Relaxed structures: Pm-3m RbCaF3(110) on Pnma LaYO3(001)

2 cells of RbCaF3(110) on 1 of LaYO3(001), with [1-10] along [100]; the film is strained by −3.2% and −4.4% in the plane and +3.0% along its normal. The learned potential PET-MAD placed the film on the substrate, for up to three pairs of terminations. DFT then relaxed up to 6 Å on each side of the interface, with the rest of the substrate held and the rest of the film rigid, and the same atoms of each slab alone.

The interface (12 Ca, 36 F, 14 La, 42 O, 12 Rb and 14 Y atoms), relaxed in r2SCAN+rVV10:
130
Lattice="6.0746 0 0 0 8.4871 0 0 0 51.84" pbc="T T F"
O 2.26 0.183 6.588
O 2.263 4.059 6.591
O 0.551 6.366 7
La 2.94 6.367 7.115
La 3.257 2.121 7.295
Y 0.226 4.265 7.45
Y 0.224 8.466 7.45
O 5.654 2.121 7.592
O 4.309 4.893 8.488
O 4.305 7.842 8.481
O 1.014 4.527 9.408
O 1.011 8.207 9.408
O 2.721 2.122 9.534
La 5.748 6.364 10.169
Y 3.072 4.263 10.265
Y 3.071 8.466 10.266
La 0.363 2.122 10.444
O 3.391 6.366 11.05
O 4.896 0.587 11.423
O 4.896 3.657 11.423
O 1.859 0.587 12.104
O 1.859 3.657 12.104
O 0.364 6.365 12.467
La 3.339 2.122 13.138
Y 0 0 13.231
Y 0 4.244 13.231
La 2.735 6.365 13.324
O 5.711 2.122 13.994
O 4.215 4.83 14.357
O 4.215 7.901 14.357
O 1.178 4.83 15.038
O 1.178 7.901 15.038
O 2.674 2.122 15.401
La 5.772 6.365 16.071
Y 3.037 0 16.165
Y 3.037 4.244 16.165
La 0.302 2.122 16.258
O 3.401 6.365 16.928
O 4.896 0.587 17.291
O 4.896 3.657 17.291
O 1.859 0.587 17.972
O 1.859 3.657 17.972
O 0.364 6.365 18.335
La 3.339 2.122 19.005
Y 0 0 19.098
Y 0 4.244 19.098
La 2.735 6.365 19.191
O 5.711 2.122 19.862
O 4.215 4.83 20.224
O 4.215 7.901 20.224
O 1.181 4.843 20.9
O 1.182 7.887 20.9
O 2.677 2.122 21.282
La 5.774 6.365 21.944
Y 3.026 0 22.025
Y 3.026 4.244 22.025
La 0.31 2.122 22.153
O 3.405 6.365 22.798
O 4.91 0.535 23.117
O 4.91 3.709 23.117
O 1.848 0.585 23.84
O 1.848 3.659 23.841
O 0.369 6.365 24.256
La 3.369 2.122 24.862
Y 6.014 0.003 24.953
Y 6.014 4.24 24.954
La 2.815 6.365 25.037
O 5.683 2.122 25.498
O 4.072 4.63 25.997
O 4.071 8.1 25.996
F 1.269 4.778 26.712
F 1.268 7.953 26.712
F 2.821 2.122 27.351
Ca 3.06 4.261 27.974
Ca 3.061 8.469 27.973
Rb 0.083 2.121 28.192
Rb 5.915 6.365 28.32
F 3.061 6.365 28.568
F 4.612 0.238 29.575
F 4.61 4.005 29.576
F 1.608 0.234 29.711
F 1.605 4.009 29.709
Ca 0.013 0.034 31.248
Ca 0.013 4.213 31.248
F 6.027 6.367 31.159
Rb 3.022 6.372 31.336
Rb 3.056 2.125 31.392
F 6.031 2.123 31.573
F 1.523 0.003 32.87
F 4.56 0.003 32.87
F 1.523 4.246 32.87
F 4.56 4.246 32.87
Ca 3.042 0.003 34.486
Rb 0.004 2.124 34.486
F 3.042 2.124 34.486
Ca 3.042 4.246 34.486
Rb 0.004 6.368 34.486
F 3.042 6.368 34.486
F 1.523 0.003 36.103
F 4.56 0.003 36.103
F 1.523 4.246 36.103
F 4.56 4.246 36.103
Ca 0.004 0.003 37.719
F 0.004 2.124 37.719
Rb 3.042 2.124 37.719
Ca 0.004 4.246 37.719
F 0.004 6.368 37.719
Rb 3.042 6.368 37.719
F 1.523 0.003 39.335
F 4.56 0.003 39.335
F 1.523 4.246 39.335
F 4.56 4.246 39.335
Rb 0.031 2.126 40.885
F 3.042 2.124 40.933
Rb 0.031 6.369 40.885
F 3.042 6.367 40.933
Ca 3.045 0.001 40.965
Ca 3.045 4.245 40.965
F 4.762 0.003 42.395
F 4.762 4.246 42.395
F 1.565 -0.001 42.65
F 1.565 4.243 42.65
Rb 3.083 2.123 44.016
Rb 3.083 6.367 44.016
Ca 5.992 4.242 44.221
Ca 5.992 8.485 44.221
F 0.389 2.12 44.493
F 0.389 6.363 44.493
F 4.115 0.002 45.241
F 4.115 4.245 45.241

The strained slab of Pm-3m RbCaF3(110) alone (12 Ca, 36 F and 12 Rb atoms), relaxed in r2SCAN+rVV10:
60
Lattice="6.0746 0 0 0 8.4871 0 0 0 32" pbc="T T F"
F 1.071 0.004 6.892
F 1.071 4.248 6.894
F 3.407 2.125 7.649
F 3.393 6.369 7.673
Ca 2.951 0.007 7.887
Ca 2.952 4.244 7.888
Rb 0.048 2.126 8.092
Rb 0.045 6.37 8.087
F 4.604 0.003 9.455
F 4.606 4.247 9.454
F 1.732 0.017 9.724
F 1.734 4.23 9.726
Ca 0.009 0.005 11.136
Ca 0.009 4.246 11.136
Rb 3.069 2.126 11.247
F 6.048 2.125 11.203
Rb 3.07 6.37 11.232
F 6.073 6.369 11.176
F 1.523 0.004 12.767
F 4.56 0.004 12.767
F 1.523 4.248 12.767
F 4.56 4.248 12.767
Ca 3.042 0.004 14.383
Rb 0.004 2.126 14.383
F 3.042 2.126 14.383
Ca 3.042 4.248 14.383
Rb 0.004 6.37 14.383
F 3.042 6.37 14.383
F 1.523 0.004 15.999
F 4.56 0.004 15.999
F 1.523 4.248 15.999
F 4.56 4.248 15.999
Ca 0.004 0.004 17.615
F 0.004 2.126 17.615
Rb 3.042 2.126 17.615
Ca 0.004 4.248 17.615
F 0.004 6.37 17.615
Rb 3.042 6.37 17.615
F 1.523 0.004 19.232
F 4.56 0.004 19.232
F 1.523 4.248 19.232
F 4.56 4.248 19.232
Rb 0.031 2.128 20.781
F 3.042 2.125 20.829
Rb 0.031 6.371 20.781
F 3.042 6.369 20.829
Ca 3.045 0.003 20.862
Ca 3.045 4.247 20.862
F 4.762 0.005 22.292
F 4.762 4.248 22.292
F 1.565 0.001 22.546
F 1.565 4.245 22.546
Rb 3.083 2.125 23.913
Rb 3.083 6.369 23.913
Ca 5.992 0 24.117
Ca 5.992 4.243 24.117
F 0.389 2.122 24.389
F 0.389 6.365 24.389
F 4.115 0.004 25.137
F 4.115 4.247 25.137
